Relaxed structures from a DFT study of amorphous Al8Mo3; melt-quenched

They can include metastable forms, forms that only their symmetry keeps from distorting, and reference structures, such as a clean host or a free molecule. Many lattices were held, and may come from another functional. Learned potentials proposed many of the starting structures, and made any amorphous part.

A cell of the glass (104 Al and 39 Mo atoms), relaxed in PBEsol with its volume free:
143
Lattice="13.1462 0 0 0 13.1462 0 0 0 13.1462" pbc="T T T"
Al 3.793 6.175 0.299
Mo 7.742 7.771 0.253
Al 12.064 0.878 0.423
Al 4.992 2.116 0.428
Al 0.558 3.143 0.486
Al 12.869 7.486 0.607
Al 11.907 9.83 0.649
Al 7.288 3.703 0.671
Al 2.323 8.392 0.949
Al 8.212 12.335 1.035
Al 9.5 1.462 1.11
Al 9.378 5.326 1.214
Al 2.055 12.337 1.26
Mo 2.637 1.815 1.518
Mo 4.163 10.53 1.463
Al 1.067 5.504 1.574
Mo 4.992 8.099 1.632
Al 6.862 10.052 1.599
Mo 9.538 10.092 1.616
Mo 11.297 3.553 1.674
Mo 4.885 4.315 1.89
Al 4.685 13.077 1.932
Mo 6.992 1.535 2.139
Al 6.836 6.157 2.068
Al 11.279 11.917 2.16
Al 9.516 7.656 2.289
Al 0.762 10.363 2.46
Al 11.717 6.004 2.653
Al 0.403 2.542 2.901
Al 3.199 6.43 2.878
Al 11.369 1.215 3.014
Mo 0.627 7.735 3.079
Mo 0.415 12.953 3.159
Al 2.709 3.804 3.27
Al 4.779 2.137 3.43
Mo 9.171 2.624 3.352
Al 7.016 3.987 3.437
Al 11.522 9.145 3.41
Mo 7.387 8.297 3.495
Al 3.027 9.017 3.514
Mo 9.106 13.01 3.452
Al 3.021 11.716 3.741
Al 6.553 12.554 3.677
Mo 9.345 5.559 3.859
Al 5.432 10.123 3.947
Al 8.414 10.596 3.968
Al 2.367 1.265 4.239
Al 0.87 5.423 4.284
Al 5.12 7.505 4.279
Al 11.455 3.844 4.414
Al 4.745 4.84 4.631
Al 11.438 11.6 4.761
Al 7.207 1.715 5.037
Al 9.484 8.208 5.113
Al 7.111 6.098 5.245
Al 11.593 6.594 5.225
Al 1.153 9.043 5.239
Al 10.226 1.027 5.377
Al 12.912 1.035 5.45
Mo 2.812 6.884 5.455
Al 1.08 11.756 5.499
Al 9.059 3.71 5.724
Al 8.204 12.534 5.949
Mo 2.617 4.41 6.012
Al 7.245 9.19 6.082
Mo 3.363 10.336 6.136
Al 3.712 13.11 6.107
Mo 11.828 9.15 6.161
Al 5.805 11.466 6.213
Al 4.699 2.728 6.501
Al 0.018 4.403 6.508
Al 9.398 6.151 6.662
Al 4.604 8.058 6.837
Al 1.672 2.093 6.94
Mo 11.277 2.719 6.903
Al 0.517 7.118 6.933
Al 9.758 10.687 7.001
Mo 5.041 5.3 7.377
Mo 6.287 0.821 7.472
Al 8.953 1.606 7.5
Al 7.04 3.635 7.487
Al 12.25 11.435 7.531
Al 1.166 9.903 7.631
Al 6.975 7.08 7.768
Mo 9.148 8.41 7.903
Mo 1.647 12.681 7.939
Mo 11.547 6.036 8.081
Al 2.799 6.37 8.078
Al 12.436 0.823 8.156
Mo 5.913 9.604 8.316
Al 4.391 11.807 8.282
Al 9.513 4.22 8.452
Al 7.393 11.729 8.477
Al 3.782 1.146 8.565
Al 2.984 3.765 8.709
Al 11.795 8.652 8.753
Al 12.718 3.581 8.958
Al 10.163 12.632 9.15
Al 3.222 9.538 9.25
Al 4.972 7.45 9.417
Mo 5.62 2.885 9.536
Al 0.634 6.076 9.55
Al 7.842 1.156 9.672
Al 1.308 1.579 9.728
Mo 10.505 2.055 9.661
Al 6.487 5.329 9.683
Al 9.369 10.157 9.787
Al 9.85 7.125 9.927
Al 0.592 11.282 9.903
Al 7.428 8.34 10.247
Al 2.787 12.542 10.407
Al 11.016 4.85 10.495
Al 5.441 0.361 10.597
Mo 3.733 5.492 10.602
Al 5.324 10.801 10.564
Mo 7.981 3.449 10.717
Al 12.19 0.095 10.989
Mo 1.264 3.893 11.02
Mo 3.547 2.227 11.082
Al 11.735 9.898 11.108
Mo 12.135 7.267 11.202
Al 8.014 12.192 11.178
Mo 3.41 7.962 11.549
Al 1.001 8.931 11.469
Mo 12.296 2.672 11.559
Mo 9.761 0.931 11.695
Al 5.517 4.08 11.918
Al 8.246 5.731 11.878
Al 5.794 6.809 11.97
Mo 1.427 6.218 12.167
Al 1.305 1.041 12.347
Al 8.258 10.039 12.424
Mo 2.958 10.567 12.403
Al 7.325 1.309 12.523
Al 9.896 3.436 12.511
Mo 0.376 11.446 12.5
Al 5.571 9.333 12.59
Al 10.482 11.725 12.641
Al 3.722 0.055 12.675
Al 10.188 7.925 12.725
Al 12.133 5.116 12.816
Mo 5.955 11.96 12.883
Al 2.99 3.891 13.077

A cell of the glass (104 Al and 39 Mo atoms), relaxed in PBEsol with its volume free:
143
Lattice="13.137 0 0 0 13.137 0 0 0 13.137" pbc="T T T"
Al 7.858 2.232 0.097
Mo 9.973 0.761 0.32
Al 3.747 7.538 0.297
Mo 12.489 2.781 0.422
Al 4.15 12.207 0.389
Al 3.652 2.619 0.479
Al 10.163 9.552 0.489
Al 7.313 12.718 0.505
Al 1.373 1.053 0.752
Al 2.461 9.935 0.78
Al 0.815 6.798 0.898
Al 4.801 4.978 1.026
Al 7.485 7.68 1.216
Al 1.545 4.157 1.333
Mo 5.615 1.231 1.638
Mo 9.925 3.086 1.725
Al 11.904 4.988 1.717
Al 5.033 9.656 1.687
Al 11.958 0.705 1.89
Al 12.442 9.608 1.93
Al 9.91 11.9 1.876
Al 6.922 3.635 1.953
Al 10.47 7.506 2.012
Al 0.986 11.858 2.064
Al 8.851 5.444 2.424
Mo 2.898 6.213 2.388
Al 8.261 1.089 2.501
Al 7.757 10.112 2.575
Al 3.424 0.484 2.78
Al 1.626 8.396 2.846
Al 5.546 7.051 2.874
Al 5.873 12.235 2.978
Al 0.483 2.323 3.09
Mo 3.183 3.12 3.2
Mo 10.332 9.903 3.427
Al 3.106 10.821 3.403
Mo 8.143 7.7 3.637
Mo 5.094 4.441 3.708
Al 0.528 5.686 3.655
Mo 10.992 5.792 3.979
Al 11.991 12.193 3.986
Al 10.584 1.395 4.119
Al 6.025 1.885 4.072
Al 8.928 3.347 4.188
Al 12.159 8.039 4.168
Mo 5.583 10.033 4.231
Mo 0.465 10.169 4.273
Al 3.674 8.141 4.38
Al 9.202 11.999 4.447
Mo 1.568 12.957 4.473
Al 7.296 5.528 4.64
Al 2.964 5.46 4.79
Al 11.831 3.641 5.046
Al 1.677 3.02 5.321
Al 8.198 9.63 5.348
Al 3.992 12.457 5.406
Al 8.205 1.084 5.471
Al 6.128 7.912 5.478
Mo 12.804 1.306 5.56
Al 9.946 7.698 5.606
Al 4.331 2.985 5.739
Al 6.687 11.992 5.669
Al 1.117 8.007 5.812
Mo 2.655 10.115 5.894
Al 11.206 10.243 5.89
Al 9.542 4.969 6.032
Mo 7.027 3.443 6.139
Al 5.175 5.597 6.318
Al 12.241 5.955 6.298
Al 0.234 11.822 6.468
Al 10.795 13.071 6.61
Mo 10.065 2.419 6.699
Al 5.187 10.155 6.837
Al 5.765 1.06 6.86
Al 1.855 0.79 7.015
Al 1.563 5.407 6.969
Mo 7.798 6.784 6.952
Al 3.508 7.875 7.137
Al 8.805 11.442 7.151
Mo 0.175 3.127 7.465
Al 12.195 8.294 7.592
Al 2.898 3.321 7.836
Al 3.429 11.471 8.026
Al 8.204 1.088 8.146
Al 10.117 6.577 8.093
Al 7.33 9.201 8.099
Mo 9.864 9.2 8.14
Al 11.149 4.272 8.175
Al 1.1 10.088 8.195
Al 5.604 4.054 8.322
Al 8.415 4.394 8.265
Mo 11.531 11.221 8.421
Al 12.349 0.766 8.55
Al 5.713 7.121 8.573
Mo 6.408 12.139 8.583
Al 3.876 0.819 8.838
Mo 3.55 5.755 8.75
Al 1.525 7.391 8.892
Mo 1.48 1.928 9.506
Al 9.942 2.392 9.454
Mo 1.653 12.609 9.459
Al 9.018 11.832 9.587
Al 5.377 9.77 9.727
Al 6.066 1.813 9.759
Al 1.426 4.647 9.834
Al 12.329 6.078 9.843
Al 8.033 6.818 9.755
Mo 12.846 8.745 10.008
Mo 12.376 3.202 10.253
Al 10.425 7.717 10.316
Al 3.754 3.285 10.43
Mo 9.995 5.104 10.506
Mo 8.183 9.571 10.627
Al 12.888 11.412 10.62
Al 3.706 7.605 10.723
Al 3.979 11.895 10.72
Al 10.734 0.183 10.776
Al 7.885 3.606 10.758
Al 5.293 5.454 10.762
Al 2.114 9.909 10.758
Mo 8.119 0.89 10.978
Mo 10.686 10.085 11.057
Mo 6.621 11.707 11.09
Al 1.1 7.141 11.528
Al 0.001 0.898 11.618
Al 2.784 0.865 11.578
Al 6.239 7.873 11.629
Al 10.312 2.893 12.018
Al 5.552 0.815 12.138
Mo 1.508 3.1 12.052
Mo 5.786 3.379 12.224
Al 12.664 4.986 12.229
Mo 2.9 5.229 12.183
Mo 8.809 7.697 12.248
Mo 4.406 9.801 12.224
Al 9.113 11.724 12.198
Al 13.111 9.609 12.505
Mo 1.552 11.869 12.524
Al 7.349 5.445 12.557
Mo 11.726 7.392 12.641
Al 7.065 9.987 13.042
Al 11.84 11.979 12.957
Al 9.999 5.335 13.094

A cell of the glass (104 Al and 39 Mo atoms), relaxed in PBEsol with its volume free:
143
Lattice="13.1459 0 0 0 13.1459 0 0 0 13.1459" pbc="T T T"
Al 8.358 4.192 0.107
Al 10.307 7.126 0.181
Al 10.252 10.3 0.252
Al 2.561 5.702 0.408
Al 3.837 8.545 0.437
Al 1.099 12.349 0.486
Al 11.544 12.744 0.617
Al 4.536 1.492 0.741
Al 5.071 4.359 0.725
Al 11.422 4.588 1.039
Al 7.041 2.136 1.236
Al 9.003 0.403 1.306
Al 12.852 10.123 1.336
Mo 7.647 11.306 1.332
Al 2.693 3.152 1.418
Al 8.025 6.82 1.511
Al 12.776 7.25 1.471
Al 0.284 1.71 1.625
Mo 6.401 8.878 1.638
Al 4.978 11.077 1.552
Mo 2.356 10.504 2.099
Mo 9.447 3.026 2.234
Mo 0.897 5.057 2.305
Al 8.885 9.244 2.329
Al 5.277 6.607 2.387
Mo 2.59 0.382 2.451
Al 6.933 4.387 2.539
Al 5.891 0.104 2.643
Al 2.122 7.617 2.622
Mo 10.581 11.422 2.6
Al 13.047 12.462 2.828
Al 9.94 5.564 2.932
Al 3.537 4.863 3.06
Al 11.287 8.762 3.108
Mo 4.392 9.08 3.126
Al 10.875 0.967 3.152
Mo 4.859 2.495 3.328
Al 11.972 3.565 3.376
Al 7.602 1.931 3.738
Al 1.714 2.611 3.775
Al 6.589 10.602 3.753
Al 0.417 9.658 3.907
Al 4.026 11.722 3.943
Al 8.548 12.457 3.916
Al 12.374 6.383 4.109
Al 6.716 7.841 4.218
Al 1.564 12.162 4.611
Al 8.214 4.598 4.652
Al 3.699 7.069 4.721
Al 9.522 7.487 4.702
Mo 5.72 5.309 4.802
Al 1.516 5.181 4.883
Al 9.775 10.08 4.938
Al 9.927 2.726 5.006
Mo 2.741 9.634 4.957
Mo 3.71 1.106 5.055
Al 11.983 11.507 5.174
Al 3.65 3.752 5.48
Al 12.017 1.079 5.623
Al 5.789 12.671 5.631
Al 5.994 2.571 5.724
Mo 10.462 5.329 5.807
Mo 11.966 8.492 5.791
Al 12.591 3.692 5.987
Al 1.307 7.659 5.957
Mo 5.208 10 5.968
Al 8.209 0.995 6.321
Al 1.708 1.947 6.418
Al 7.705 9.018 6.545
Al 3.073 11.743 6.543
Al 9.783 12.08 6.54
Al 7.957 6.266 6.64
Al 5.439 7.36 6.555
Mo 0.733 10.211 6.646
Mo 3.039 5.844 6.977
Mo 7.955 3.66 7.128
Al 12.592 6.15 7.058
Al 5.445 4.775 7.328
Al 0.43 12.738 7.252
Al 10.245 7.484 7.363
Al 3.199 8.792 7.477
Al 7.191 11.54 7.539
Al 10.593 3.299 7.675
Mo 6.07 0.905 7.797
Al 3.945 2.424 7.876
Mo 12.935 2.12 7.978
Al 10.96 0.597 8.123
Al 9.759 9.925 8.126
Al 1.225 4.296 8.234
Al 4.784 11.842 8.331
Mo 5.668 9.328 8.418
Mo 2.678 0.354 8.525
Al 12.765 8.56 8.483
Al 9.615 5.427 8.778
Al 12.036 11.142 8.775
Al 8.424 1.764 8.896
Al 7.109 5.56 9.038
Mo 4.828 6.938 9.014
Mo 8.307 7.924 9.01
Al 1.95 10.871 9.064
Mo 9.077 12.394 9.106
Al 2.084 6.951 9.157
Al 6.155 3.006 9.261
Al 3.684 4.596 9.441
Al 13.096 0.421 9.742
Al 12.672 6.144 9.746
Al 7.705 10.249 9.942
Mo 10.721 2.16 10.243
Mo 1.999 2.336 10.22
Al 6.596 12.838 10.174
Mo 12.746 3.433 10.34
Al 3.681 8.968 10.399
Mo 8.28 3.796 10.62
Al 10.557 7.615 10.556
Al 6.306 8.15 10.721
Mo 10.384 10.209 10.727
Al 4.26 0.969 10.793
Mo 4.24 11.411 10.793
Al 1.966 12.719 10.982
Al 1.628 5.084 11.061
Al 10.777 12.851 11.111
Al 5.871 4.921 11.22
Al 10.595 4.651 11.402
Al 8.32 6.311 11.354
Mo 3.903 6.552 11.418
Al 12.811 11.301 11.388
Al 8.49 1.235 11.562
Al 1.509 7.619 11.819
Al 6.212 2.463 11.905
Mo 3.617 3.468 11.907
Al 8.497 11.646 11.959
Al 12.321 8.77 12.135
Mo 12.918 1.108 12.159
Mo 12.506 6.051 12.346
Al 2.022 10.218 12.315
Mo 8.318 8.725 12.405
Al 6.07 10.286 12.409
Mo 2.203 1.395 12.78
Al 0.537 3.644 12.925
Mo 6.415 13.008 12.944
Al 6.007 7.076 12.978
Mo 3.643 12.307 12.985
Al 10.673 2.187 13.081
